Relaxed structures from a DFT study of a neutral Ge atom on Si's site in clean Si(001)-2×1, strained by +1.5% in its plane

They can include metastable forms and reference structures, such as a clean host or a free molecule. Learned potentials proposed many of the starting structures, and made any amorphous part.

A slab (GeH32Si223), relaxed in r2SCAN+rVV10 with the first 64 atoms held:
256
Lattice="15.6054 0 0 0 15.6054 0 0 0 30" pbc="T T F"
H 1.144 1.951 6
H 2.758 1.951 6
H 5.045 1.951 6
H 6.659 1.951 6
H 8.946 1.951 6
H 10.56 1.951 6
H 12.848 1.951 6
H 14.462 1.951 6
H 1.144 5.852 6
H 2.758 5.852 6
H 5.045 5.852 6
H 6.659 5.852 6
H 8.946 5.852 6
H 10.56 5.852 6
H 12.848 5.852 6
H 14.462 5.852 6
H 1.144 9.753 6
H 2.758 9.753 6
H 5.045 9.753 6
H 6.659 9.753 6
H 8.946 9.753 6
H 10.56 9.753 6
H 12.848 9.753 6
H 14.462 9.753 6
H 1.144 13.655 6
H 2.758 13.655 6
H 5.045 13.655 6
H 6.659 13.655 6
H 8.946 13.655 6
H 10.56 13.655 6
H 12.848 13.655 6
H 14.462 13.655 6
Si 0 1.951 6.955
Si 3.901 1.951 6.955
Si 7.803 1.951 6.955
Si 11.704 1.951 6.955
Si 0 5.852 6.955
Si 3.901 5.852 6.955
Si 7.803 5.852 6.955
Si 11.704 5.852 6.955
Si 0 9.753 6.955
Si 3.901 9.753 6.955
Si 7.803 9.753 6.955
Si 11.704 9.753 6.955
Si 0 13.655 6.955
Si 3.901 13.655 6.955
Si 7.803 13.655 6.955
Si 11.704 13.655 6.955
Si 0 0 8.3
Si 3.901 0 8.3
Si 7.803 0 8.3
Si 11.704 0 8.3
Si 0 3.901 8.3
Si 3.901 3.901 8.3
Si 7.803 3.901 8.3
Si 11.704 3.901 8.3
Si 0 7.803 8.3
Si 3.901 7.803 8.3
Si 7.803 7.803 8.3
Si 11.704 7.803 8.3
Si 0 11.704 8.3
Si 3.901 11.704 8.3
Si 7.803 11.704 8.3
Si 11.704 11.704 8.3
Si 1.95 0 9.639
Si 5.852 0 9.646
Si 9.753 0 9.639
Si 13.654 0 9.646
Si 1.951 3.901 9.639
Si 5.852 3.901 9.646
Si 9.754 3.901 9.639
Si 13.655 3.901 9.646
Si 1.95 7.803 9.639
Si 5.852 7.803 9.646
Si 9.753 7.803 9.639
Si 13.655 7.803 9.646
Si 1.951 11.704 9.639
Si 5.852 11.704 9.646
Si 9.754 11.704 9.639
Si 13.655 11.704 9.646
Si 1.951 1.951 10.979
Si 5.852 1.951 10.993
Si 9.753 1.951 10.978
Si 13.655 1.951 10.993
Si 1.951 5.852 10.978
Si 5.852 5.852 10.993
Si 9.753 5.852 10.978
Si 13.655 5.852 10.993
Si 1.951 9.753 10.979
Si 5.852 9.753 10.993
Si 9.753 9.753 10.978
Si 13.655 9.753 10.993
Si 1.951 13.655 10.978
Si 5.852 13.655 10.993
Si 9.753 13.655 10.978
Si 13.654 13.655 10.992
Si 0.009 1.951 12.329
Si 3.893 1.951 12.329
Si 7.811 1.951 12.329
Si 11.695 1.951 12.329
Si 0.008 5.851 12.329
Si 3.893 5.853 12.329
Si 7.811 5.851 12.329
Si 11.695 5.853 12.329
Si 0.009 9.753 12.329
Si 3.893 9.753 12.329
Si 7.811 9.753 12.329
Si 11.695 9.753 12.329
Si 0.008 13.654 12.328
Si 3.893 13.655 12.329
Si 7.811 13.654 12.329
Si 11.695 13.655 12.329
Si 0.016 -0.001 13.671
Si 3.894 0 13.674
Si 7.819 0 13.672
Si 11.695 0 13.674
Si 0.008 3.901 13.673
Si 3.885 3.902 13.672
Si 7.811 3.901 13.674
Si 11.687 3.902 13.672
Si 0.016 7.802 13.672
Si 3.893 7.803 13.674
Si 7.819 7.802 13.672
Si 11.695 7.803 13.674
Si 0.008 11.704 13.673
Si 3.886 11.704 13.672
Si 7.811 11.704 13.674
Si 11.687 11.704 13.672
Si 1.955 -0.001 15.043
Si 5.859 0 14.99
Si 9.757 0 15.044
Si 13.661 0 14.988
Si 1.947 3.902 15.043
Si 5.846 3.902 14.989
Si 9.749 3.902 15.045
Si 13.648 3.902 14.989
Si 1.955 7.803 15.043
Si 5.858 7.802 14.989
Si 9.757 7.802 15.044
Si 13.66 7.802 14.989
Si 1.947 11.705 15.043
Si 5.847 11.704 14.99
Si 9.749 11.704 15.045
Si 13.649 11.704 14.988
Si 5.852 1.951 16.321
Si 13.654 1.95 16.319
Si 5.852 5.852 16.322
Si 13.654 5.852 16.321
Si 5.853 9.753 16.321
Si 13.655 9.754 16.319
Si 5.853 13.654 16.322
Si 13.655 13.655 16.32
Si 1.949 1.95 16.398
Si 9.753 1.951 16.4
Si 1.95 5.852 16.399
Si 9.753 5.852 16.401
Si 1.95 9.754 16.398
Si 9.753 9.753 16.4
Si 1.952 13.655 16.399
Si 9.753 13.655 16.4
Si 3.941 1.947 17.701
Si 11.746 1.949 17.703
Si 7.761 1.953 17.706
Si 15.563 1.952 17.702
Si 3.942 5.853 17.704
Si 7.761 5.851 17.706
Si 11.745 5.853 17.705
Si 15.563 5.852 17.704
Si 3.942 9.753 17.701
Si 7.761 9.753 17.706
Si 11.746 9.752 17.703
Si 15.564 9.756 17.702
Si 3.944 13.655 17.705
Si 7.762 13.653 17.706
Si 11.746 13.655 17.703
Si 15.565 13.655 17.702
Si 7.718 0.001 19.045
Si 11.738 0 19.049
Si 15.521 0.001 19.042
Si 3.983 3.898 19.04
Si 11.789 3.9 19.044
Si 15.57 3.901 19.049
Si 3.931 7.805 19.048
Si 7.717 7.801 19.048
Si 15.518 7.804 19.043
Si 3.989 11.703 19.044
Si 11.791 11.703 19.043
Si 15.575 11.705 19.048
Si 3.935 0 19.051
Si 7.769 3.903 19.054
Si 11.736 7.804 19.051
Si 7.772 11.703 19.053
Si 1.915 0.001 20.263
Si 9.719 0 20.263
Si 1.983 3.901 20.261
Si 9.79 3.901 20.266
Si 1.912 7.805 20.262
Si 9.719 7.802 20.268
Si 1.988 11.705 20.262
Si 9.793 11.7 20.264
Si 5.824 0 20.515
Si 13.627 0 20.511
Si 5.875 3.897 20.51
Si 13.683 3.903 20.514
Si 5.817 7.806 20.512
Si 13.625 7.803 20.513
Si 5.883 11.702 20.516
Si 13.687 11.706 20.51
Si 9.756 1.949 21.581
Si 1.951 1.951 21.577
Si 1.939 5.852 21.572
Si 9.766 5.85 21.576
Si 1.952 9.754 21.577
Si 9.758 9.752 21.583
Si 1.952 13.655 21.577
Si 9.757 13.653 21.575
Si 13.656 1.949 21.904
Si 5.853 1.95 21.91
Si 5.812 5.849 21.889
Si 13.651 5.854 21.907
Si 5.856 9.752 21.912
Si 13.659 9.757 21.902
Si 5.853 13.654 21.906
Si 13.657 13.656 21.903
Si 0.122 1.847 23.116
Si 7.928 1.835 23.121
Si 3.778 2.055 23.119
Si 11.587 2.057 23.12
Si 3.759 5.748 23.115
Si 11.581 5.754 23.121
Si 0.117 5.955 23.116
Si 0.124 9.652 23.116
Si 7.931 9.656 23.126
Si 3.779 9.857 23.119
Si 11.593 9.864 23.119
Si 3.78 13.553 23.118
Si 11.584 13.555 23.114
Si 0.124 13.758 23.116
Si 7.929 13.754 23.115
Ge 7.895 5.95 23.152
Si 2.9 0.001 23.844
Si 10.707 0.003 23.844
Si 0.997 3.901 23.843
Si 2.893 7.806 23.844
Si 10.712 7.817 23.848
Si 1.002 11.705 23.844
Si 8.812 11.707 23.841
Si 8.82 3.87 23.871
Si 0.675 0 24.531
Si 3.221 3.902 24.534
Si 11.05 3.9 24.544
Si 0.669 7.803 24.531
Si 3.226 11.705 24.533
Si 11.036 11.711 24.535
Si 8.482 15.596 24.533
Si 8.496 7.841 24.582

A slab (GeH32Si223), relaxed in r2SCAN+rVV10 with the first 64 atoms held:
256
Lattice="15.6054 0 0 0 15.6054 0 0 0 30" pbc="T T F"
H 1.144 1.951 6
H 2.758 1.951 6
H 5.045 1.951 6
H 6.659 1.951 6
H 8.946 1.951 6
H 10.56 1.951 6
H 12.848 1.951 6
H 14.462 1.951 6
H 1.144 5.852 6
H 2.758 5.852 6
H 5.045 5.852 6
H 6.659 5.852 6
H 8.946 5.852 6
H 10.56 5.852 6
H 12.848 5.852 6
H 14.462 5.852 6
H 1.144 9.753 6
H 2.758 9.753 6
H 5.045 9.753 6
H 6.659 9.753 6
H 8.946 9.753 6
H 10.56 9.753 6
H 12.848 9.753 6
H 14.462 9.753 6
H 1.144 13.655 6
H 2.758 13.655 6
H 5.045 13.655 6
H 6.659 13.655 6
H 8.946 13.655 6
H 10.56 13.655 6
H 12.848 13.655 6
H 14.462 13.655 6
Si 0 1.951 6.955
Si 3.901 1.951 6.955
Si 7.803 1.951 6.955
Si 11.704 1.951 6.955
Si 0 5.852 6.955
Si 3.901 5.852 6.955
Si 7.803 5.852 6.955
Si 11.704 5.852 6.955
Si 0 9.753 6.955
Si 3.901 9.753 6.955
Si 7.803 9.753 6.955
Si 11.704 9.753 6.955
Si 0 13.655 6.955
Si 3.901 13.655 6.955
Si 7.803 13.655 6.955
Si 11.704 13.655 6.955
Si 0 0 8.3
Si 3.901 0 8.3
Si 7.803 0 8.3
Si 11.704 0 8.3
Si 0 3.901 8.3
Si 3.901 3.901 8.3
Si 7.803 3.901 8.3
Si 11.704 3.901 8.3
Si 0 7.803 8.3
Si 3.901 7.803 8.3
Si 7.803 7.803 8.3
Si 11.704 7.803 8.3
Si 0 11.704 8.3
Si 3.901 11.704 8.3
Si 7.803 11.704 8.3
Si 11.704 11.704 8.3
Si 1.951 0 9.639
Si 5.852 0 9.646
Si 9.754 0 9.639
Si 13.655 0 9.646
Si 1.95 3.901 9.639
Si 5.852 3.901 9.646
Si 9.753 3.901 9.639
Si 13.655 3.901 9.646
Si 1.951 7.803 9.639
Si 5.852 7.803 9.646
Si 9.754 7.803 9.639
Si 13.655 7.803 9.646
Si 1.95 11.704 9.639
Si 5.852 11.704 9.646
Si 9.753 11.704 9.639
Si 13.655 11.704 9.646
Si 1.951 1.951 10.979
Si 5.852 1.951 10.993
Si 9.753 1.951 10.979
Si 13.655 1.951 10.993
Si 1.951 5.852 10.979
Si 5.852 5.852 10.993
Si 9.753 5.852 10.979
Si 13.655 5.852 10.993
Si 1.951 9.753 10.979
Si 5.852 9.753 10.993
Si 9.753 9.753 10.979
Si 13.655 9.753 10.993
Si 1.951 13.655 10.978
Si 5.852 13.655 10.993
Si 9.753 13.655 10.978
Si 13.655 13.655 10.992
Si 0.009 1.95 12.329
Si 3.893 1.951 12.329
Si 7.811 1.95 12.329
Si 11.695 1.951 12.329
Si 0.009 5.852 12.329
Si 3.893 5.852 12.329
Si 7.811 5.852 12.329
Si 11.695 5.852 12.329
Si 0.009 9.753 12.329
Si 3.893 9.754 12.329
Si 7.811 9.753 12.329
Si 11.695 9.754 12.329
Si 0.008 13.655 12.328
Si 3.893 13.655 12.329
Si 7.811 13.655 12.329
Si 11.696 13.655 12.328
Si 0.008 -0.001 13.673
Si 3.885 0 13.672
Si 7.811 -0.001 13.673
Si 11.688 0 13.671
Si 0.017 3.901 13.672
Si 3.893 3.902 13.674
Si 7.819 3.901 13.672
Si 11.695 3.902 13.674
Si 0.009 7.802 13.674
Si 3.885 7.803 13.672
Si 7.811 7.802 13.674
Si 11.688 7.803 13.672
Si 0.016 11.704 13.671
Si 3.893 11.704 13.673
Si 7.819 11.704 13.672
Si 11.696 11.705 13.673
Si 1.946 -0.001 15.043
Si 5.846 0 14.989
Si 9.75 -0.001 15.043
Si 13.649 0 14.989
Si 1.955 3.901 15.044
Si 5.858 3.901 14.989
Si 9.757 3.901 15.044
Si 13.661 3.901 14.989
Si 1.947 7.802 15.044
Si 5.846 7.803 14.989
Si 9.749 7.803 15.044
Si 13.649 7.802 14.989
Si 1.954 11.705 15.043
Si 5.858 11.704 14.989
Si 9.758 11.705 15.042
Si 13.661 11.704 14.989
Si 5.852 1.95 16.321
Si 13.655 1.951 16.322
Si 5.852 5.852 16.321
Si 13.655 5.852 16.321
Si 5.852 9.753 16.321
Si 13.655 9.753 16.322
Si 5.852 13.655 16.321
Si 13.655 13.655 16.32
Si 1.949 1.949 16.398
Si 9.754 1.949 16.398
Si 1.951 5.852 16.401
Si 9.753 5.852 16.401
Si 1.95 9.755 16.398
Si 9.755 9.755 16.398
Si 1.951 13.655 16.399
Si 9.753 13.655 16.399
Si 3.941 1.949 17.702
Si 7.763 1.948 17.702
Si 11.745 1.952 17.704
Si 15.564 1.95 17.704
Si 3.944 5.85 17.705
Si 7.76 5.854 17.705
Si 11.745 5.85 17.704
Si 15.564 5.853 17.704
Si 3.941 9.756 17.702
Si 7.763 9.755 17.701
Si 11.745 9.754 17.704
Si 15.564 9.752 17.704
Si 3.943 13.653 17.705
Si 7.761 13.656 17.705
Si 11.745 13.653 17.703
Si 15.564 13.656 17.703
Si 3.987 -0.001 19.046
Si 11.789 -0.001 19.043
Si 15.573 -0.001 19.049
Si 3.931 3.897 19.048
Si 7.72 3.899 19.042
Si 15.52 3.902 19.045
Si 3.984 7.805 19.042
Si 7.773 7.807 19.048
Si 11.789 7.802 19.045
Si 7.717 11.705 19.046
Si 11.737 11.705 19.049
Si 15.521 11.705 19.043
Si 7.769 0 19.051
Si 11.736 3.902 19.052
Si 15.573 7.802 19.051
Si 3.934 11.703 19.052
Si 1.986 -0.001 20.263
Si 9.789 0.001 20.263
Si 1.914 3.901 20.266
Si 9.717 3.904 20.267
Si 1.987 7.8 20.267
Si 9.79 7.803 20.266
Si 1.915 11.703 20.264
Si 9.718 11.705 20.263
Si 13.684 -0.001 20.511
Si 5.822 3.875 20.501
Si 13.625 3.901 20.514
Si 5.882 7.829 20.5
Si 13.684 7.803 20.513
Si 5.823 11.706 20.516
Si 13.626 11.705 20.511
Si 5.881 15.603 20.516
Si 1.948 1.949 21.577
Si 9.753 1.952 21.578
Si 1.944 5.85 21.584
Si 9.76 5.854 21.584
Si 1.95 9.752 21.578
Si 9.756 9.755 21.577
Si 1.95 13.654 21.578
Si 9.753 13.656 21.578
Si 5.851 1.945 21.91
Si 13.654 1.948 21.902
Ge 5.852 5.852 21.925
Si 13.655 5.852 21.908
Si 5.853 9.759 21.91
Si 13.655 9.756 21.901
Si 5.852 13.655 21.908
Si 13.655 13.655 21.905
Si 11.583 1.848 23.114
Si 3.772 1.854 23.119
Si 0.118 2.049 23.115
Si 7.928 2.052 23.12
Si 0.116 5.745 23.122
Si 11.588 5.958 23.122
Si 3.775 9.652 23.12
Si 11.586 9.655 23.116
Si 0.121 9.856 23.114
Si 7.932 9.85 23.119
Si 0.122 13.549 23.117
Si 7.926 13.548 23.119
Si 3.778 13.761 23.119
Si 11.582 13.76 23.117
Si 7.961 5.742 23.151
Si 3.744 5.962 23.151
Si 10.711 3.901 23.849
Si 0.992 7.803 23.85
Si 2.896 11.708 23.843
Si 10.704 11.707 23.843
Si 1 15.602 23.843
Si 8.806 15.602 23.843
Si 2.881 3.9 23.861
Si 8.823 7.803 23.861
Si 3.223 0.003 24.533
Si 11.03 0.002 24.532
Si 0.656 3.894 24.538
Si 11.049 7.81 24.538
Si 0.673 11.702 24.533
Si 8.481 11.701 24.533
Si 8.493 3.887 24.554
Si 3.211 7.817 24.553

A slab (GeH32Si223), relaxed in r2SCAN+rVV10 with the first 64 atoms held:
256
Lattice="15.6054 0 0 0 15.6054 0 0 0 30" pbc="T T F"
H 1.144 1.951 6
H 2.758 1.951 6
H 5.045 1.951 6
H 6.659 1.951 6
H 8.946 1.951 6
H 10.56 1.951 6
H 12.848 1.951 6
H 14.462 1.951 6
H 1.144 5.852 6
H 2.758 5.852 6
H 5.045 5.852 6
H 6.659 5.852 6
H 8.946 5.852 6
H 10.56 5.852 6
H 12.848 5.852 6
H 14.462 5.852 6
H 1.144 9.753 6
H 2.758 9.753 6
H 5.045 9.753 6
H 6.659 9.753 6
H 8.946 9.753 6
H 10.56 9.753 6
H 12.848 9.753 6
H 14.462 9.753 6
H 1.144 13.655 6
H 2.758 13.655 6
H 5.045 13.655 6
H 6.659 13.655 6
H 8.946 13.655 6
H 10.56 13.655 6
H 12.848 13.655 6
H 14.462 13.655 6
Si 0 1.951 6.955
Si 3.901 1.951 6.955
Si 7.803 1.951 6.955
Si 11.704 1.951 6.955
Si 0 5.852 6.955
Si 3.901 5.852 6.955
Si 7.803 5.852 6.955
Si 11.704 5.852 6.955
Si 0 9.753 6.955
Si 3.901 9.753 6.955
Si 7.803 9.753 6.955
Si 11.704 9.753 6.955
Si 0 13.655 6.955
Si 3.901 13.655 6.955
Si 7.803 13.655 6.955
Si 11.704 13.655 6.955
Si 0 0 8.3
Si 3.901 0 8.3
Si 7.803 0 8.3
Si 11.704 0 8.3
Si 0 3.901 8.3
Si 3.901 3.901 8.3
Si 7.803 3.901 8.3
Si 11.704 3.901 8.3
Si 0 7.803 8.3
Si 3.901 7.803 8.3
Si 7.803 7.803 8.3
Si 11.704 7.803 8.3
Si 0 11.704 8.3
Si 3.901 11.704 8.3
Si 7.803 11.704 8.3
Si 11.704 11.704 8.3
Si 1.95 0 9.639
Si 5.852 0 9.646
Si 9.753 0 9.639
Si 13.655 0 9.646
Si 1.951 3.901 9.639
Si 5.852 3.901 9.646
Si 9.754 3.901 9.639
Si 13.655 3.901 9.646
Si 1.95 7.803 9.639
Si 5.852 7.803 9.646
Si 9.753 7.803 9.639
Si 13.655 7.803 9.646
Si 1.951 11.704 9.639
Si 5.852 11.704 9.646
Si 9.754 11.704 9.639
Si 13.655 11.704 9.646
Si 1.951 1.951 10.979
Si 5.852 1.951 10.993
Si 9.753 1.951 10.979
Si 13.655 1.951 10.993
Si 1.951 5.852 10.979
Si 5.852 5.852 10.993
Si 9.753 5.852 10.979
Si 13.655 5.852 10.993
Si 1.951 9.753 10.979
Si 5.852 9.753 10.993
Si 9.753 9.753 10.979
Si 13.655 9.753 10.993
Si 1.951 13.655 10.978
Si 5.852 13.655 10.992
Si 9.753 13.655 10.978
Si 13.655 13.655 10.992
Si 0.009 1.951 12.329
Si 3.893 1.951 12.329
Si 7.811 1.951 12.329
Si 11.695 1.951 12.329
Si 0.008 5.851 12.329
Si 3.893 5.853 12.329
Si 7.811 5.851 12.329
Si 11.696 5.853 12.329
Si 0.009 9.753 12.329
Si 3.893 9.753 12.329
Si 7.811 9.753 12.329
Si 11.695 9.753 12.329
Si 0.008 13.654 12.328
Si 3.893 13.655 12.329
Si 7.811 13.654 12.329
Si 11.696 13.655 12.328
Si 0.016 -0.001 13.671
Si 3.893 0 13.673
Si 7.819 0 13.672
Si 11.696 0 13.673
Si 0.009 3.901 13.674
Si 3.885 3.902 13.672
Si 7.811 3.901 13.674
Si 11.687 3.902 13.672
Si 0.017 7.802 13.672
Si 3.893 7.803 13.674
Si 7.819 7.802 13.672
Si 11.695 7.803 13.674
Si 0.008 11.704 13.673
Si 3.885 11.704 13.672
Si 7.811 11.704 13.673
Si 11.688 11.705 13.671
Si 1.954 -0.001 15.043
Si 5.858 0 14.989
Si 9.758 -0.001 15.042
Si 13.661 0 14.989
Si 1.947 3.902 15.044
Si 5.846 3.901 14.989
Si 9.749 3.901 15.044
Si 13.649 3.901 14.989
Si 1.955 7.803 15.044
Si 5.858 7.803 14.989
Si 9.757 7.802 15.044
Si 13.661 7.803 14.989
Si 1.946 11.705 15.043
Si 5.846 11.704 14.989
Si 9.75 11.705 15.043
Si 13.649 11.704 14.989
Si 5.852 1.95 16.321
Si 13.655 1.951 16.321
Si 5.852 5.852 16.321
Si 13.655 5.852 16.322
Si 5.852 9.753 16.321
Si 13.655 9.753 16.321
Si 5.852 13.655 16.322
Si 13.655 13.655 16.321
Si 1.95 1.949 16.398
Si 9.755 1.949 16.398
Si 1.951 5.852 16.4
Si 9.753 5.852 16.4
Si 1.949 9.755 16.398
Si 9.754 9.755 16.398
Si 1.951 13.655 16.399
Si 9.753 13.655 16.399
Si 3.941 1.947 17.702
Si 7.763 1.949 17.701
Si 11.745 1.949 17.704
Si 15.564 1.953 17.704
Si 3.944 5.853 17.705
Si 7.76 5.851 17.706
Si 11.745 5.853 17.704
Si 15.564 5.851 17.704
Si 3.941 9.754 17.701
Si 7.763 9.757 17.702
Si 11.745 9.751 17.704
Si 15.564 9.755 17.704
Si 3.943 13.655 17.705
Si 7.761 13.654 17.705
Si 11.745 13.655 17.703
Si 15.565 13.654 17.703
Si 7.717 0 19.045
Si 11.737 -0.001 19.049
Si 15.521 0 19.043
Si 3.984 3.898 19.042
Si 7.773 3.898 19.048
Si 11.789 3.901 19.045
Si 3.931 7.806 19.048
Si 7.72 7.806 19.042
Si 15.52 7.803 19.045
Si 3.987 11.704 19.045
Si 11.789 11.704 19.043
Si 15.573 11.705 19.049
Si 3.935 0 19.052
Si 15.573 3.902 19.051
Si 11.736 7.802 19.052
Si 7.769 11.704 19.052
Si 1.915 0.001 20.264
Si 9.718 -0.001 20.263
Si 1.987 3.904 20.266
Si 9.79 3.901 20.266
Si 1.914 7.803 20.266
Si 9.717 7.8 20.267
Si 1.986 11.705 20.263
Si 9.789 11.703 20.263
Si 5.882 3.876 20.501
Si 13.684 3.902 20.514
Si 5.822 7.828 20.501
Si 13.625 7.802 20.513
Si 5.881 11.707 20.516
Si 13.684 11.706 20.511
Si 5.823 15.602 20.517
Si 13.626 15.604 20.511
Si 9.756 1.949 21.578
Si 1.95 1.952 21.578
Si 9.76 5.85 21.584
Si 1.943 5.854 21.584
Si 1.948 9.755 21.578
Si 9.754 9.752 21.578
Si 1.95 13.656 21.578
Si 9.754 13.653 21.578
Si 5.853 1.945 21.911
Si 13.656 1.948 21.902
Ge 5.852 5.852 21.925
Si 13.654 5.852 21.907
Si 5.851 9.759 21.911
Si 13.654 9.756 21.902
Si 5.852 13.655 21.908
Si 13.655 13.655 21.904
Si 0.121 1.846 23.114
Si 7.931 1.852 23.119
Si 3.776 2.053 23.12
Si 11.586 2.051 23.115
Si 11.588 5.748 23.123
Si 0.116 5.956 23.122
Si 0.118 9.653 23.116
Si 7.928 9.651 23.12
Si 3.773 9.851 23.119
Si 11.583 9.857 23.115
Si 3.778 13.55 23.119
Si 11.582 13.551 23.117
Si 0.122 13.759 23.117
Si 7.926 13.759 23.119
Si 3.743 5.744 23.151
Si 7.96 5.96 23.151
Si 10.705 -0.001 23.844
Si 0.999 11.705 23.844
Si 8.807 11.706 23.843
Si 2.898 15.603 23.843
Si 0.991 3.899 23.85
Si 8.822 3.899 23.862
Si 2.881 7.805 23.862
Si 10.712 7.805 23.85
Si 0.674 0.001 24.532
Si 8.481 0.002 24.532
Si 11.048 3.895 24.537
Si 0.655 7.809 24.537
Si 3.223 11.702 24.532
Si 11.031 11.703 24.532
Si 3.21 3.888 24.552
Si 8.493 7.816 24.553
